Relaxed point defects in InGa7As8 (F-43m)

Each is one defect in a periodic cell, named by the atoms that it adds and removes. Nearby atoms may have rearranged, and its site needn't be the most stable one. Unless it was free, the lattice is the bulk crystal's, which may come from another functional.

One interstitial Ni atom (As64Ga56In8Ni), relaxed in r2SCAN:
129
Lattice="-11.448 0 11.448 0 11.448 11.448 -11.448 11.448 0" pbc="T T T"
In -5.732 5.738 0.005
Ga -8.592 8.587 0.003
Ga -5.727 2.862 2.864
Ga -0.003 2.863 2.867
Ga -2.867 5.718 2.866
Ga -5.726 8.586 2.867
Ga -8.588 11.446 2.862
As -4.298 4.291 4.299
As -7.16 7.154 4.296
As -10.017 10.01 4.289
As -12.884 12.88 4.296
In -5.731 0.018 5.727
In -11.465 5.74 5.73
Ga -5.729 5.724 5.729
In -0.009 5.739 5.728
Ga -14.317 8.594 5.731
Ga -8.588 8.585 5.729
Ga -2.869 8.587 5.725
Ga -11.446 11.445 5.718
Ga -14.312 14.31 5.729
Ga -8.597 14.313 5.731
As -12.872 10.013 7.149
As -7.157 4.291 7.157
As -9.962 7.212 7.219
As -4.295 7.154 7.159
As -7.211 9.963 7.212
As -15.684 12.938 7.22
As -10.014 12.87 7.153
As -12.935 15.689 7.211
Ga -14.317 5.724 8.597
Ga -8.589 5.719 8.588
Ga -11.446 8.59 8.595
Ga -5.728 8.585 8.588
Ga -0.004 8.587 8.591
Ga -14.304 11.437 8.57
Ga -8.594 11.437 8.595
Ga -2.864 11.445 8.587
Ga -17.173 14.311 8.593
Ga -11.445 14.302 8.567
Ga -5.732 14.312 8.597
Ga -14.315 17.166 8.59
Ga -8.586 17.169 8.585
As -12.934 12.93 9.925
As -10.017 4.282 10.017
As -12.878 7.149 10.018
As -7.219 7.214 9.961
As -15.725 10.002 10.008
As -9.982 9.976 9.982
As -4.288 10.01 10.018
As -18.603 12.876 10.019
As -7.154 12.87 10.016
As -15.697 15.693 9.974
As -10.008 15.717 10.009
As -12.883 18.597 10.019
In -11.451 0.012 11.446
Ga -11.447 5.716 11.446
Ga -14.305 8.57 11.449
Ga -8.596 8.59 11.446
Ga -17.168 11.416 11.418
Ga -5.719 11.446 11.446
Ga -14.304 14.303 11.397
Ga -8.568 14.301 11.447
Ga -2.868 14.312 11.45
Ga -11.416 17.166 11.416
In -5.732 5.739 11.462
In -11.474 11.479 11.47
Ga -20.033 14.308 11.455
Ga -14.309 20.032 11.456
As -12.881 4.293 12.88
As -10.018 7.148 12.877
As -15.685 7.213 12.944
As -12.931 9.939 12.931
As -18.601 10.015 12.88
As -7.15 10.014 12.872
As -21.411 12.937 12.942
As -15.803 12.888 12.888
As -9.931 12.93 12.933
As -4.295 12.879 12.883
As -18.67 15.698 12.94
As -7.21 15.688 12.936
As -12.887 15.805 12.886
As -10.018 18.597 12.883
As -15.695 18.674 12.947
As -12.933 21.416 12.934
Ni -13.665 13.675 13.654
Ga -8.598 5.724 14.316
Ga -11.448 8.571 14.304
Ga -5.732 8.595 14.317
Ga -14.312 11.401 14.308
Ga -8.573 11.438 14.304
Ga -2.866 11.446 14.314
Ga -17.201 14.322 14.325
Ga -11.402 14.306 14.303
Ga -14.326 17.195 14.325
Ga -8.59 17.166 14.315
Ga -11.455 20.033 14.308
As -12.945 7.215 15.682
As -15.7 9.968 15.698
As -10.009 10.003 15.727
As -18.681 12.942 15.693
As -7.222 12.94 15.682
As -21.422 15.691 15.696
As -15.746 15.741 15.747
As -9.975 15.693 15.696
As -18.609 18.604 15.744
As -12.947 18.676 15.693
As -15.696 21.419 15.695
As -12.892 12.888 15.8
Ga -11.421 11.418 17.167
In -17.183 11.469 17.179
Ga -14.325 14.32 17.201
Ga -8.594 14.312 17.173
Ga -17.175 17.174 17.173
Ga -20.033 20.032 17.178
As -12.88 10.015 18.6
As -10.02 12.877 18.603
As -18.604 15.742 18.604
As -15.744 18.603 18.608
As -15.695 12.94 18.68
As -12.941 15.697 18.67
As -21.411 18.661 18.666
As -18.657 21.415 18.658
Ga -8.59 11.446 20.037
Ga -11.455 14.309 20.031
Ga -17.177 20.031 20.032
As -12.944 12.939 21.408
As -15.697 15.691 21.421
As -18.668 18.662 21.408
As -21.415 21.411 21.414

One interstitial Fe atom (As32FeGa28In4, charge +2, atomic moments summing to 3.6 μB), loosely relaxed in r2SCAN:
65
Lattice="0 11.448 0 -11.448 0 0 0 0 11.448" pbc="T T T"
Ga -8.577 8.56 0.043
In -0.101 0.015 0.077
In -5.678 5.592 0.078
As -4.28 1.413 1.403
As -1.426 4.265 1.408
As -10.019 7.121 1.408
As -7.132 10.012 1.405
As -9.948 1.462 1.457
As -7.246 4.178 1.495
As -4.234 7.194 1.459
As -1.516 9.893 1.493
Ga -11.442 2.838 2.834
Ga -5.704 2.83 2.845
Ga -8.586 5.71 2.845
Ga -2.853 5.701 2.831
Ga -11.428 8.556 2.842
Ga -5.711 8.571 2.83
Ga -8.57 11.436 2.83
Ga -2.863 11.437 2.844
As -7.203 1.465 4.208
As -9.944 4.211 4.212
As -7.129 7.129 4.246
As -1.477 7.194 4.207
As -4.225 9.933 4.209
As -10.014 10.018 4.247
As -1.424 1.416 4.262
As -4.283 4.277 4.261
Ga -8.589 8.554 5.607
In -5.687 0.005 5.663
Ga -8.564 2.841 5.692
Ga -2.869 2.831 5.688
In -0.103 5.59 5.652
Ga -5.711 5.706 5.687
Ga -2.843 8.569 5.69
Ga -11.443 11.44 5.686
As -10.013 1.428 7.105
As -7.13 4.271 7.113
As -4.267 7.129 7.105
As -9.989 7.157 7.111
As -1.425 10.016 7.112
As -4.232 1.464 7.185
As -1.515 4.18 7.227
As -7.197 9.946 7.175
Ga -8.584 0.069 8.564
Ga -11.428 2.829 8.565
Ga -5.71 2.843 8.552
Ga -8.582 5.633 8.557
Ga -2.868 5.712 8.566
Fe -8.623 8.515 8.599
Ga -5.626 8.558 8.565
Ga -0.069 8.561 8.558
Ga -2.85 11.436 8.553
As -1.475 1.463 9.927
As -4.228 4.211 9.929
As -7.128 1.429 9.995
As -10.022 4.268 10.001
As -1.427 7.117 10.002
As -7.132 7.16 9.961
As -9.982 10.005 9.962
As -4.269 10.02 9.997
Ga -8.588 2.83 11.411
Ga -2.849 2.835 11.426
Ga -0.002 5.689 11.436
Ga -2.868 8.552 11.409
Ga -5.71 11.441 11.425

One interstitial Fe atom (As32FeGa28In4, charge +4, atomic moments summing to 3.7 μB), relaxed in r2SCAN:
65
Lattice="0 11.448 0 -11.448 0 0 0 0 11.448" pbc="T T T"
As -4.275 1.427 1.409
As -1.413 4.291 1.409
As -10.023 7.175 1.409
As -7.159 10.037 1.409
As -9.955 1.495 1.493
As -7.204 4.245 1.517
As -4.238 7.212 1.513
As -1.497 9.952 1.488
Ga -0.007 2.867 2.849
Fe -5.727 5.721 2.846
Ga -0.003 8.585 2.843
Ga -8.583 11.443 2.849
Ga -2.865 11.446 2.843
Ga -5.718 2.748 2.871
Ga -8.701 5.732 2.871
Ga -2.758 5.712 2.875
Ga -5.738 8.691 2.874
As -1.418 1.425 4.263
As -7.224 1.476 4.258
As -9.972 4.226 4.257
As -4.281 4.3 4.298
As -7.149 7.168 4.298
As -1.464 7.238 4.251
As -10.025 10.032 4.264
As -4.212 9.985 4.251
Ga -8.601 2.848 5.726
In -0.016 5.714 5.729
Ga -2.858 8.591 5.724
In -5.734 11.432 5.729
Ga -0.004 11.446 5.728
Ga -2.792 2.765 5.796
Ga -5.724 5.725 5.831
Ga -8.684 8.657 5.796
As -10.019 1.43 7.148
As -1.425 10.025 7.146
As -4.246 1.475 7.227
As -1.481 4.243 7.221
As -7.172 4.278 7.159
As -9.974 7.203 7.227
As -4.271 7.179 7.162
As -7.206 9.967 7.221
Ga -8.612 0.002 8.582
Ga -11.447 2.837 8.583
Ga -5.728 2.866 8.579
Ga -8.584 5.721 8.58
Ga -2.864 5.723 8.576
Ga -5.725 8.586 8.577
Ga -0.011 8.608 8.585
Ga -2.842 11.439 8.585
As -4.206 4.222 9.946
As -7.227 7.244 9.946
As -7.133 1.429 10.001
As -1.478 1.494 9.965
As -10.021 4.316 10.002
As -1.421 7.146 9.999
As -9.955 9.971 9.965
As -4.304 10.029 10
In -5.741 5.709 11.327
Ga -5.721 0 11.438
Ga -8.654 2.796 11.361
Ga -2.854 2.853 11.443
Ga -0.002 5.729 11.438
Ga -8.596 8.596 11.443
Ga -2.818 8.631 11.363
In -0.015 11.434 11.442

One interstitial Fe atom (As32FeGa28In4, atomic moments summing to 2.1 μB), loosely relaxed in r2SCAN:
65
Lattice="0 11.448 0 -11.448 0 0 0 0 11.448" pbc="T T T"
Ga -11.446 5.731 0.003
Ga -8.604 8.61 0.007
Ga -5.723 11.443 0.002
In -0.031 11.447 0.019
As -4.279 1.417 1.412
As -1.41 4.283 1.417
As -10.046 7.19 1.433
As -7.178 10.046 1.436
As -9.963 1.499 1.47
As -7.318 4.25 1.513
As -4.281 7.253 1.49
As -1.516 9.946 1.489
Fe -5.257 5.283 2.554
Ga -11.431 2.874 2.849
Ga -5.637 2.881 2.83
Ga -2.821 5.686 2.85
Ga -8.577 0.052 2.865
Ga -8.662 5.753 2.878
Ga -5.754 8.627 2.868
Ga -0.011 8.613 2.873
Ga -2.879 11.438 2.854
As -7.183 1.549 4.212
As -1.503 7.224 4.228
As -4.261 9.981 4.248
As -1.41 1.412 4.26
As -9.994 4.251 4.264
As -7.157 7.15 4.295
As -10.003 10.04 4.285
As -4.239 4.31 4.483
Ga -11.437 0 5.726
In -5.766 0.016 5.716
Ga -8.573 2.892 5.718
In -0.049 5.73 5.736
Ga -8.609 8.585 5.729
Ga -2.882 8.595 5.719
Ga -2.802 2.767 5.767
Ga -5.733 5.75 5.796
As -10.01 1.453 7.144
As -1.437 10.023 7.146
As -4.25 1.458 7.216
As -1.499 4.226 7.228
As -7.178 4.317 7.185
As -9.991 7.214 7.209
As -4.303 7.193 7.184
As -7.231 9.967 7.209
Ga -8.607 0.004 8.581
Ga -11.441 2.873 8.593
Ga -5.72 2.867 8.564
Ga -8.616 5.748 8.598
Ga -2.884 5.721 8.581
Ga -5.734 8.618 8.597
Ga -0.007 8.602 8.586
Ga -2.864 11.444 8.594
As -4.243 4.226 9.949
As -7.136 1.422 9.994
As -1.485 1.491 9.954
As -10.021 4.305 10.02
As -1.432 7.141 10.001
As -7.235 7.243 9.957
As -9.982 9.979 9.969
As -4.298 10.024 10.021
Ga -8.584 2.838 11.397
Ga -2.861 2.863 11.443
In -5.778 5.69 11.38
Ga -2.861 8.569 11.416

One interstitial Fe atom (As32FeGa28In4, charge +1, atomic moments summing to 2.8 μB), loosely relaxed in r2SCAN:
65
Lattice="0 11.448 0 -11.448 0 0 0 0 11.448" pbc="T T T"
Ga -8.527 8.618 0.014
In -5.715 5.577 0.081
In -0.113 11.42 0.08
As -4.272 1.432 1.402
As -9.964 1.461 1.437
As -1.41 4.286 1.398
As -9.986 7.156 1.374
As -4.228 7.18 1.433
As -7.098 10.04 1.413
As -7.259 4.152 1.515
As -1.54 9.886 1.522
Ga -8.56 0.017 2.814
Ga -11.435 2.841 2.819
Ga -8.589 5.726 2.831
Ga -2.846 5.717 2.82
Ga -11.41 8.555 2.836
Ga -5.671 8.578 2.814
Ga -5.701 2.824 2.871
Ga -2.882 11.446 2.866
As -7.197 1.452 4.239
As -9.957 4.225 4.191
As -7.11 7.147 4.214
As -1.465 7.19 4.196
As -4.244 9.948 4.238
As -9.995 10.036 4.221
As -1.418 1.42 4.26
As -4.273 4.288 4.26
Ga -8.589 8.551 5.583
Ga -11.419 -0.001 5.68
Ga -2.893 2.806 5.683
Ga -8.56 2.881 5.675
In -0.137 5.555 5.662
Ga -5.703 5.727 5.679
Ga -2.824 8.578 5.674
In -5.793 11.35 5.758
As -10.009 7.138 6.975
As -9.99 1.451 7.096
As -7.12 4.297 7.112
As -4.243 7.144 7.097
As -1.406 10.025 7.103
As -4.265 1.435 7.176
As -1.544 4.144 7.237
As -7.301 9.833 7.284
Ga -2.829 0.007 8.543
Ga -8.574 5.679 8.542
Ga -0.015 8.574 8.53
Ga -8.572 0.077 8.569
Ga -11.415 2.829 8.567
Ga -5.688 2.872 8.55
Ga -2.86 5.72 8.565
Ga -5.611 8.559 8.573
Fe -8.965 8.165 8.844
As -1.461 1.468 9.936
As -4.216 4.229 9.941
As -7.107 1.452 9.984
As -10.007 4.288 9.984
As -1.408 7.143 9.974
As -7.062 7.18 9.995
As -4.238 10.032 9.982
As -9.965 10.076 9.982
Ga -5.685 0.002 11.408
Ga -8.594 2.828 11.398
Ga -2.831 2.851 11.419
Ga -11.438 5.716 11.416
Ga -2.858 8.552 11.4

One interstitial Fe atom (As32FeGa28In4, charge +3, atomic moments summing to 4.3 μB), relaxed in r2SCAN:
65
Lattice="0 11.448 0 -11.448 0 0 0 0 11.448" pbc="T T T"
In -0.1 0.037 0.078
In -5.656 5.594 0.078
Ga -8.574 8.563 0.085
As -4.284 1.412 1.406
As -1.427 4.265 1.408
As -10.028 7.116 1.416
As -7.126 10.017 1.415
As -9.942 1.466 1.464
As -7.244 4.188 1.486
As -4.229 7.203 1.464
As -1.509 9.9 1.486
Ga -5.707 2.834 2.84
Ga -0.002 2.839 2.837
Ga -8.589 5.708 2.842
Ga -2.855 5.692 2.832
Ga -11.436 8.555 2.842
Ga -5.713 8.57 2.834
Ga -8.572 11.431 2.832
Ga -2.862 11.437 2.841
As -7.214 1.468 4.205
As -9.937 4.208 4.212
As -7.128 7.123 4.243
As -1.484 7.2 4.207
As -4.221 9.923 4.208
As -10.022 10.019 4.246
As -1.426 1.414 4.261
As -4.284 4.272 4.261
In -5.649 0.043 5.631
In -0.101 5.594 5.637
Ga -8.587 8.556 5.586
Ga -8.57 2.835 5.698
Ga -2.865 2.831 5.684
Ga -5.712 5.698 5.68
Ga -2.849 8.564 5.698
Ga 0 11.439 5.683
As -10.023 1.425 7.106
As -7.124 4.261 7.104
As -4.27 7.118 7.102
As -1.431 10.018 7.106
As -4.226 1.47 7.199
As -1.511 4.187 7.221
As -9.978 7.162 7.152
As -7.186 9.951 7.166
Ga -8.584 0.083 8.563
Ga -11.436 2.831 8.564
Ga -5.714 2.842 8.555
Ga -8.576 5.586 8.555
Ga -2.865 5.71 8.566
Fe -8.587 8.554 8.564
Ga -5.605 8.556 8.564
Ga -0.104 8.563 8.558
Ga -2.852 11.429 8.553
As -1.484 1.467 9.92
As -4.224 4.209 9.921
As -7.127 1.427 10.001
As -10.03 4.258 10.008
As -1.434 7.111 10.011
As -7.172 7.163 9.956
As -9.977 9.968 9.959
As -4.27 10.022 10.004
Ga -8.589 2.829 11.414
Ga -2.854 2.834 11.434
Ga -0.004 5.687 11.438
Ga -2.865 8.554 11.412
Ga -5.71 11.442 11.43
